Relaxed crystal structures

KRuF4 (Cmcm), relaxed in r2SCAN:
{"group": "Cmcm", "cell": {"a": 4.019, "b": 12.329, "c": 7.687}, "sites": [["Ru", "4a", 0, 0, 0], ["K", "4c", 0, 0.2728, 0.25], ["F", "4b", 0.5, 0, 0], ["F", "4c", 0, 0.055, 0.25], ["F", "8f", 0, 0.1549, 0.9443]]}

TiRuF6 (R-3), relaxed in r2SCAN:
{"group": "R-3", "cell": {"a": 5.14, "c": 13.727}, "sites": [["Ru", "3a", 0, 0, 0], ["Ti", "3b", 0, 0, 0.5], ["F", "18f", 0.2906, 0.3475, 0.0871]]}

CsRuF3 (P4/mmm), relaxed in r2SCAN:
{"group": "P4/mmm", "cell": {"a": 4.547, "c": 4.362}, "sites": [["Ru", "1a", 0, 0, 0], ["Cs", "1d", 0.5, 0.5, 0.5], ["F", "2f", 0, 0.5, 0], ["F", "1b", 0, 0, 0.5]]}

CsRuF3 (P4/mmm), relaxed in HSE06:
{"group": "P4/mmm", "cell": {"a": 4.582, "c": 4.393}, "sites": [["Ru", "1a", 0, 0, 0], ["Cs", "1d", 0.5, 0.5, 0.5], ["F", "2f", 0, 0.5, 0], ["F", "1b", 0, 0, 0.5]]}

AuRuF6 (P-1), relaxed in r2SCAN:
{"group": "P-1", "cell": {"a": 6.103, "b": 6.147, "c": 5.452, "alpha": 52.15, "beta": 53.48, "gamma": 48.44}, "sites": [["Ru", "1a", 0, 0, 0], ["Au", "1h", 0.5, 0.5, 0.5], ["F", "2i", 0.3505, 0.0355, 0.8221], ["F", "2i", 0.7508, 0.3867, 0.0733], ["F", "2i", 0.0609, 0.7616, 0.4259]]}
